Relaxed surfaces of BiAsO3 (P21212)

Miller indices refer to the conventional cell with roughly a = 4.8 Å, b = 12.7 Å, c = 5.5 Å. A slab's termination, or an adsorbate's site, needn't be the most stable one. Unless it was free, the lattice is the bulk crystal's, which may come from another functional.

A (100) slab (12 As, 12 Bi and 36 O atoms), relaxed in r2SCAN with the first 26 atoms held:
60
Lattice="5.3702 0 0 0 12.763 0 0 0 28.9088" pbc="T T F"
O 4.768 10.461 11.453
As 3.151 11.317 11.618
Bi 0.469 1.628 11.809
Bi 4.901 8.01 12.165
As 2.219 4.935 12.355
O 0.602 4.08 12.521
O 2.98 8.716 12.768
O 1.433 6.381 13.221
O 4.069 6.381 13.221
O 2.98 4.047 13.673
O 0.602 8.683 13.92
As 2.219 7.828 14.086
Bi 4.901 4.753 14.276
Bi 0.469 11.135 14.633
As 3.151 1.446 14.823
O 4.768 2.302 14.989
O 2.39 10.429 15.235
O 1.301 0 15.688
O 3.937 0 15.688
O 2.39 2.334 16.141
O 4.768 10.461 16.388
As 3.151 11.317 16.554
Bi 0.469 1.628 16.744
Bi 4.901 8.01 17.1
As 2.219 4.935 17.29
O 0.602 4.08 17.456
As 2.652 5.234 7.201
O 0.958 4.846 7.508
Bi 5.301 7.774 7.482
O 2.654 7.008 7.625
O 1.301 9.165 8.32
O 3.965 9.205 8.304
O 3.398 4.524 8.638
As 2.664 8.335 9.095
O 5.236 6.835 9.325
Bi 5.364 4.725 9.415
Bi 0.423 11.194 9.686
As 3.172 1.452 9.851
O 4.769 2.268 10.059
O 2.351 10.429 10.312
O 3.921 12.748 10.727
O 1.304 12.739 10.803
O 2.355 2.367 11.124
O 3.015 8.748 17.785
O 4.066 6.358 18.106
O 1.449 6.367 18.182
O 3.019 4.048 18.597
O 0.601 8.649 18.85
As 2.199 7.834 19.058
Bi 4.947 4.812 19.223
Bi 0.006 11.107 19.493
O 0.134 0.453 19.584
As 2.706 1.954 19.814
O 1.972 10.905 20.271
O 1.405 2.823 20.605
O 4.069 2.783 20.588
O 2.717 0.627 21.284
Bi 0.069 1.392 21.427
O 4.412 11.228 21.401
As 2.718 11.615 21.707

A (111) slab (12 As, 12 Bi and 36 O atoms), relaxed in r2SCAN with the first 20 atoms held:
60
Lattice="7.2934 0 0 3.3392 13.2702 0 0 0 24.5058" pbc="T T F"
As 7.228 6.002 10.725
O 8.745 11.668 10.885
O 4.297 0.754 11.136
O 6.064 7.364 11.222
Bi 2.97 2.261 11.788
O 4.979 9.591 11.807
O 6.897 4.742 11.91
As 6.245 1.977 12.123
O 7.509 9.414 12.547
As 8.413 12.116 12.557
As 6.057 8.435 12.743
O 4.793 2.706 12.805
O 6.238 0.266 12.851
O 8.005 6.876 12.937
Bi 4.399 11.83 12.896
O 2.586 4.451 13.05
Bi 9.332 8.501 13.177
O 9.716 11.027 13.258
O 7.324 2.466 13.528
Bi 7.904 4.943 13.781
As 3.373 7.224 7.546
O 7.461 2.501 7.619
O 9.338 8.342 7.916
As 1.762 2.846 8.309
O 2.922 5.708 8.384
O 8.139 10.565 8.599
O 4.46 7.637 8.917
O 2.206 1.2 9.057
O 3.522 10.333 9.192
Bi 6.208 3.073 9.299
Bi 7.825 12.685 9.3
As 9.245 9.457 9.361
O 5.803 11.93 9.492
As 4.446 13.108 9.537
O 5.932 5.273 9.608
Bi 5.409 9.51 9.586
O 0.964 3.485 9.81
O 3.765 3.553 10.251
Bi 3.809 5.665 10.28
O 1.132 0.107 11.276
As 3.928 4.993 14.107
O 3.061 6.533 14.7
O 8.559 8.76 15.133
O 4.197 12.369 15.053
O 6.112 10.375 15.344
Bi 6.883 1.577 15.46
O 3.438 4.015 15.469
As 3.035 1.016 15.669
Bi 6.088 7.996 15.99
O 6.423 3.531 16.158
O 1.551 1.765 16.27
O 4.03 8.586 16.261
Bi 8.121 10.418 16.292
As 5.017 11.511 16.338
As 3.198 7.042 16.493
O 6.352 12.669 16.615
O 4.255 1.654 16.742
O 4.734 6.192 16.852
Bi 4.648 3.768 17.175
O 7.098 9.075 17.503

A (110) slab (12 As, 12 Bi and 36 O atoms), relaxed in r2SCAN:
60
Lattice="5.3702 0 0 0 13.6838 0 0 0 26.8093" pbc="T T F"
O 0.521 5.028 7.364
As 2.117 5.745 7.518
O 2.238 11.518 7.515
Bi 0.383 12.585 7.471
O 2.949 4.413 8.326
O 4.689 11.028 8.434
Bi 4.994 8.455 8.497
As 3.147 1.424 8.568
O 3.842 13.404 8.848
O 4.754 2.112 8.99
O 1.505 6.75 8.963
As 3.086 11.669 9.052
Bi 4.859 4.728 9.207
O 3.068 9.039 9.226
O 1.179 13.289 9.208
O 4.163 6.717 9.358
O 2.38 1.833 10.105
As 2.308 7.815 10.243
O 0.692 8.773 10.309
Bi 0.455 1.07 10.57
Bi 0.517 10.768 11.806
O 0.633 3.147 11.96
As 2.251 4.011 12.094
O 2.447 9.914 12.12
O 3.017 2.712 13.001
Bi 4.92 6.957 12.954
As 3.194 13.554 13.136
O 4.813 9.503 13.206
O 1.463 5.062 13.405
O 4.092 5.062 13.405
O 1.345 11.904 13.405
O 3.99 11.904 13.405
O 4.813 0.622 13.604
As 3.194 10.254 13.673
O 3.017 7.412 13.808
Bi 4.92 3.167 13.855
O 2.447 0.21 14.689
As 2.251 6.113 14.715
O 0.633 6.977 14.849
Bi 0.517 13.04 15.004
Bi 0.455 9.054 16.239
O 0.692 1.351 16.5
As 2.308 2.309 16.566
O 2.38 8.291 16.704
O 4.163 3.407 17.451
O 3.068 1.086 17.584
Bi 4.859 5.396 17.602
O 1.179 10.52 17.602
O 1.505 3.374 17.846
O 4.754 8.013 17.819
As 3.086 12.139 17.757
O 3.842 10.404 17.961
As 3.147 8.7 18.241
Bi 4.994 1.67 18.313
O 4.689 12.78 18.376
O 2.949 5.712 18.483
As 2.117 4.379 19.292
Bi 0.383 11.223 19.339
O 2.238 12.29 19.295
O 0.521 5.097 19.446

A (011) slab (12 As, 12 Bi and 36 O atoms), relaxed in r2SCAN with the first 28 atoms held:
60
Lattice="4.935 0 0 0 13.8468 0 0 0 29.1422" pbc="T T F"
O 0.453 10.539 11.492
As 4.07 11.653 11.849
O 0.7 1.888 11.886
O 0 13.291 12.012
O 2.468 6.438 12.18
O 3.167 3.994 12.306
As 1.602 8.076 12.343
O 2.92 9.189 12.7
Bi 3.879 1.682 13.134
As 3.333 5.41 13.465
O 4.235 11.492 13.672
Bi 1.056 12.528 14.397
O 0 0.505 14.533
O 2.015 4.886 14.511
O 4.482 3.079 14.632
O 2.468 7.46 14.609
Bi 3.523 9.284 14.745
O 1.768 10.32 15.471
As 0.865 2.555 15.677
Bi 1.412 6.282 16.008
O 0.453 12.622 16.442
O 0.7 3.971 16.836
As 4.07 13.736 16.799
O 0 1.527 16.962
O 2.468 8.521 17.13
O 3.167 6.076 17.256
As 1.602 10.159 17.293
O 2.92 11.272 17.65
O 3.08 4.292 7.438
O 3.723 1.691 7.644
As 1.89 5.623 7.692
O 2.892 7.077 7.733
Bi 3.255 13.682 8.549
As 3.676 3.143 8.675
O 3.987 9.443 9.041
O 4.913 12.431 8.971
Bi 0.832 10.382 9.365
O 1.854 5.625 9.498
O 2.149 2.825 9.579
Bi 3.563 7.466 9.703
O 3.943 0.893 10.232
O 1.742 8.317 10.534
As 0.656 0.526 10.714
Bi 1.372 4.157 11.021
Bi 3.839 3.807 18.121
As 3.124 7.439 18.428
O 4.21 13.494 18.608
O 1.476 7.072 18.91
Bi 1.096 0.499 19.439
O 4.322 2.34 19.644
O 4.617 5.139 19.564
Bi 3.299 11.429 19.777
O 1.519 12.369 20.101
O 2.445 9.381 20.171
As 1.208 4.821 20.467
Bi 0.788 8.129 20.593
O 0.425 0.888 21.41
As 4.357 2.342 21.45
O 1.255 6.274 21.498
O 0.612 3.673 21.704

A (021) slab (12 As, 12 Bi and 36 O atoms), relaxed in r2SCAN with the first 20 atoms held:
60
Lattice="4.935 0 0 0 16.6809 0 0 0 26.135" pbc="T T F"
O 4.482 3.325 11.339
Bi 1.412 6.793 11.703
As 1.602 10.876 11.78
O 2.92 12.045 11.79
O 0 0.838 12.009
O 4.235 14.532 12.035
O 2.468 9.263 12.11
Bi 1.056 15.737 12.42
As 0.865 3.135 12.493
O 3.167 6.967 12.956
O 0.7 4.832 13.179
As 3.333 8.663 13.642
Bi 3.523 12.742 13.715
O 0 2.535 14.025
O 2.468 10.96 14.126
O 1.768 13.947 14.1
O 0.453 16.434 14.345
As 4.07 0.922 14.355
Bi 3.879 5.005 14.432
O 2.015 8.473 14.796
O 0.996 0.44 7.313
O 0.712 14.4 7.559
Bi 1.258 2.541 7.707
O 2.839 8.72 7.676
O 2.393 5.876 7.968
As 1.624 7.51 8.111
O 4.102 11.418 8.286
Bi 1.077 12.291 8.303
As 1.4 15.748 8.393
O 3.169 3.392 8.563
As 3.339 5.062 9.293
Bi 3.65 9.674 9.398
O 0.991 1.95 9.595
O 1.938 7.786 9.842
O 0.049 15.796 9.772
O 1.778 10.625 9.97
O 0.632 13.202 10.18
As 4.13 14.208 10.244
Bi 3.994 1.539 10.297
O 2.144 5.092 10.603
O 4.612 6.706 15.532
Bi 1.526 10.259 15.838
As 1.663 14.271 15.891
O 3.1 15.277 15.955
O 4.246 1.173 16.165
O 4.405 4.012 16.293
O 2.516 12.683 16.363
O 3.458 9.848 16.54
Bi 1.182 2.124 16.737
As 0.872 6.736 16.842
O 0.702 8.406 17.572
As 3.867 12.731 17.742
O 1.635 0.38 17.849
Bi 3.545 16.188 17.832
As 4.092 4.288 18.023
O 4.86 5.922 18.167
Bi 3.726 9.257 18.428
O 0.372 3.078 18.459
O 3.179 14.079 18.576
O 3.464 11.358 18.822

A (101) slab (12 As, 12 Bi and 36 O atoms), relaxed in r2SCAN with the first 26 atoms held:
60
Lattice="7.2934 0 0 0 12.763 0 0 0 25.449" pbc="T T F"
O 6.238 0 10.846
O 0.03 2.302 10.894
As 3.889 4.935 10.864
O 1.639 8.683 10.922
O 2.725 6.381 10.969
As 5.074 11.317 10.952
Bi 1.059 11.135 11.356
O 4.17 8.716 11.682
O 6.377 10.461 11.924
As 2.718 7.828 12.138
O 3.557 4.047 12.349
Bi 5.993 8.01 12.538
O 0.958 0 12.697
O 4.666 6.381 12.752
Bi 6.924 1.628 12.911
O 2.066 10.429 13.1
As 2.906 1.446 13.311
O 6.54 4.08 13.525
O 1.454 2.334 13.767
Bi 4.564 4.753 14.093
O 2.899 0 14.48
O 3.984 2.302 14.528
As 0.55 4.935 14.497
O 6.679 6.381 14.603
O 5.594 8.683 14.555
As 1.735 11.317 14.585
As 7.193 5.248 7.482
O 5.855 6.397 7.607
O 4.677 8.741 7.694
Bi 4.223 10.942 7.76
O 0.086 8.713 8.097
As 5.891 7.922 8.648
O 6.832 3.962 8.706
O 0.972 6.01 8.71
O 2.463 10.412 8.659
O 3.953 0.256 8.815
Bi 2.055 8.31 8.767
O 5.509 10.664 9.43
As 6.203 1.468 9.712
Bi 2.941 1.54 10.028
O 2.586 3.928 9.959
Bi 0.606 4.693 10.39
O 4.826 2.275 10.482
O 0.797 8.656 14.967
Bi 5.018 11.074 15.059
Bi 2.683 7.921 15.421
O 3.038 10.309 15.49
As 6.714 7.85 15.737
O 0.115 4.283 16.019
O 1.67 6.637 16.634
Bi 3.568 1.929 16.682
O 6.085 10.343 16.743
O 4.652 12.392 16.739
As 7.026 1.54 16.801
O 3.161 4.031 16.79
O 5.538 2.332 17.352
Bi 1.4 4.56 17.689
O 7.062 0.015 17.842
O 0.947 2.359 17.755
As 5.724 11.63 17.967

A (102) slab (20 As, 20 Bi and 60 O atoms), relaxed in r2SCAN with the first 38 atoms held:
100
Lattice="11.2364 0 0 0 12.763 0 0 0 25.7868" pbc="T T F"
O 1.841 8.683 10.808
O 10.334 10.461 10.93
Bi 1.151 11.135 11.032
As 6.601 1.446 11.12
O 5.08 2.334 11.082
O 2.853 6.381 11.204
O 8.447 6.381 11.161
Bi 9.772 8.01 11.387
As 3.988 4.935 11.481
As 5.081 11.317 11.947
Bi 10.533 1.628 12.041
O 6.216 0 12.224
O 0.622 0 12.267
As 2.468 7.828 12.308
O 3.989 8.716 12.346
Bi 7.918 4.753 12.396
O 9.971 4.08 12.498
O 7.228 2.302 12.62
O 3.194 4.047 12.779
O 1.54 10.429 13.008
O 8.742 8.683 13.167
O 5.999 10.461 13.289
O 0.745 2.334 13.441
Bi 8.053 11.135 13.39
As 2.266 1.446 13.479
O 4.112 6.381 13.519
O 9.754 6.381 13.563
Bi 5.437 8.01 13.746
As 10.89 4.935 13.84
As 0.746 11.317 14.306
Bi 6.198 1.628 14.399
O 1.882 0 14.583
O 7.523 0 14.626
As 9.37 7.828 14.667
O 10.891 8.716 14.705
Bi 3.583 4.753 14.755
O 5.636 4.08 14.857
O 2.893 2.302 14.979
O 7.555 3.665 6.916
O 7.194 0.195 7.008
Bi 5.835 4.669 7.264
O 1.363 8.338 7.369
As 1.985 11.233 7.59
Bi 5.605 11.783 7.642
As 11.199 7.412 7.797
O 5.133 2.893 8.071
O 2.653 12.691 8.138
Bi 7.589 1.895 8.189
O 6.75 10.064 8.306
O 0.414 3.863 8.408
As 0.208 2.095 8.549
O 9.747 1.827 8.56
O 3.015 10.188 8.645
O 0.329 11.171 8.654
O 6.691 5.779 8.922
Bi 2.794 8.1 8.975
O 10.423 8.632 8.955
O 0.873 6.588 9.094
As 9.99 10.412 9.09
O 5.353 0.302 9.303
Bi 3.815 1.819 9.351
As 8.322 5.453 9.445
As 6.518 9.162 9.783
O 3.044 4.166 10.108
Bi 0.958 4.69 10.259
O 0.474 2.266 10.409
O 7.995 4.002 10.405
O 8.166 9.075 10.389
O 6.071 10.707 10.663
O 9.9 4.325 15.124
O 7.804 2.694 15.397
O 4.26 8.648 15.377
O 7.975 10.383 15.382
Bi 3.776 11.071 15.528
O 1.69 10.547 15.679
As 9.452 2.781 16.004
As 7.648 11.834 16.342
Bi 0.919 8.201 16.435
O 10.617 6.684 16.484
O 3.861 0.206 16.692
As 5.98 4.03 16.697
Bi 1.94 1.718 16.812
O 5.548 2.25 16.832
O 9.279 12.161 16.865
O 1.719 3.806 17.142
O 4.405 4.789 17.133
O 6.224 8.208 17.227
As 4.526 8.477 17.237
O 4.32 10.245 17.378
O 9.221 3.682 17.481
O 2.081 6.31 17.649
Bi 8.381 8.277 17.598
O 10.837 9.274 17.716
As 4.771 1.031 17.99
Bi 10.366 5.402 18.145
As 2.749 4.851 18.197
O 3.371 1.956 18.418
Bi 10.135 11.05 18.523
O 8.777 6.576 18.779
O 8.415 10.047 18.871

A (301) slab (28 As, 28 Bi and 84 O atoms), relaxed in r2SCAN with the first 66 atoms held:
140
Lattice="12.763 0 0 0 16.8496 0 0 0 28.0006" pbc="T T F"
O 10.429 9.297 11.515
O 4.08 16.792 11.542
O 0 10.471 11.629
O 6.381 1.967 11.653
O 10.461 12.495 11.74
O 4.047 3.141 11.767
As 7.828 3.989 11.939
Bi 11.135 5.823 11.949
As 4.935 15.197 11.857
O 2.302 6.951 11.976
O 0 7.951 12.401
O 2.334 9.562 12.381
Bi 1.628 11.576 12.394
Bi 8.01 12.577 12.46
O 8.716 14.591 12.474
O 6.381 16.202 12.454
O 8.683 0.352 12.879
Bi 4.753 1.48 12.906
As 1.446 3.314 12.916
As 11.317 8.956 12.998
O 10.429 4.162 13.088
O 4.08 11.657 13.114
O 0 5.336 13.202
O 6.381 13.682 13.226
O 10.461 7.36 13.313
O 4.047 14.856 13.34
As 4.935 10.062 13.43
Bi 11.135 0.688 13.521
O 2.302 1.816 13.548
As 7.828 15.704 13.512
O 0 2.816 13.974
O 2.334 4.427 13.954
Bi 1.628 6.441 13.967
Bi 8.01 7.442 14.033
O 8.716 9.456 14.047
O 6.381 11.067 14.027
O 8.683 12.067 14.452
Bi 4.753 13.195 14.479
As 1.446 15.029 14.489
As 11.317 3.821 14.571
O 4.08 6.523 14.687
O 10.429 15.877 14.661
O 0 0.201 14.775
O 6.381 8.547 14.799
O 10.461 2.226 14.886
O 4.047 9.721 14.913
As 4.935 4.927 15.003
As 7.828 10.569 15.084
Bi 11.135 12.403 15.094
O 2.302 13.531 15.121
Bi 1.628 1.306 15.54
O 0 14.531 15.547
O 2.334 16.142 15.526
Bi 8.01 2.307 15.606
O 8.716 4.321 15.62
O 6.381 5.932 15.6
O 8.683 6.932 16.025
Bi 4.753 8.06 16.052
As 1.446 9.894 16.062
As 11.317 15.536 16.144
O 10.429 10.742 16.234
O 4.08 1.388 16.26
O 0 11.916 16.347
O 6.381 3.412 16.372
O 4.047 4.586 16.486
O 10.461 13.941 16.459
Bi 11.492 5.113 7.459
O 10.667 3.213 7.918
As 1.636 1.671 8.136
O 0.629 4.878 8.258
O 12.595 1.44 8.357
O 2.1 0.146 8.837
As 5.334 8.394 8.816
Bi 11.44 16.018 8.828
O 10.558 5.952 9.047
O 10.249 0.914 9.333
As 11.304 2.354 9.304
Bi 8.359 6.094 9.275
O 8.725 8.116 9.443
O 6.402 9.643 9.46
O 1.976 2.631 9.609
O 6.101 6.961 9.611
As 1.467 13.549 9.816
O 3.861 5.037 10.017
O 3.991 8.261 10.008
O 10.43 14.523 9.962
Bi 1.636 4.645 10.074
O 8.723 10.74 10.089
As 4.981 3.493 10.318
Bi 10.975 10.947 10.334
O 2.259 12.127 10.44
As 7.877 9.291 10.511
O 12.468 16.265 10.553
O 8.675 2.891 10.838
O 12.709 13.236 10.801
Bi 7.978 0.859 10.904
O 6.302 4.547 10.946
O 2.24 14.753 10.852
Bi 1.751 16.792 10.942
O 8.632 5.518 11.349
Bi 4.613 6.711 11.275
As 1.37 8.553 11.325
As 11.244 14.113 11.487
As 4.863 16.62 16.513
As 7.751 5.33 16.675
Bi 10.995 7.172 16.726
O 2.25 8.365 16.652
O 12.683 9.335 17.054
Bi 1.597 13.024 17.097
Bi 8.132 13.941 17.058
O 8.622 15.98 17.149
O 6.327 0.647 17.2
O 2.294 10.992 17.162
O 6.087 14.467 17.447
As 1.496 4.592 17.489
O 8.641 1.756 17.56
Bi 4.594 2.936 17.667
As 11.362 10.39 17.683
O 2.341 3.143 17.912
Bi 8.018 9.238 17.926
O 10.372 5.622 17.993
O 10.243 8.846 17.983
O 4.048 16.21 18.038
As 7.849 0.334 18.184
O 12.482 6.922 18.39
O 8.358 11.252 18.392
O 0.02 4.24 18.54
O 2.343 5.767 18.558
Bi 1.978 7.789 18.725
As 4.922 11.529 18.697
O 3.867 12.969 18.668
O 4.177 7.931 18.953
As 11.715 5.489 19.185
O 8.482 13.736 19.164
Bi 5.058 14.714 19.173
O 6.214 12.443 19.643
O 7.01 9.005 19.742
As 8.018 12.212 19.865
O 4.285 10.67 20.082
Bi 5.111 8.77 20.541
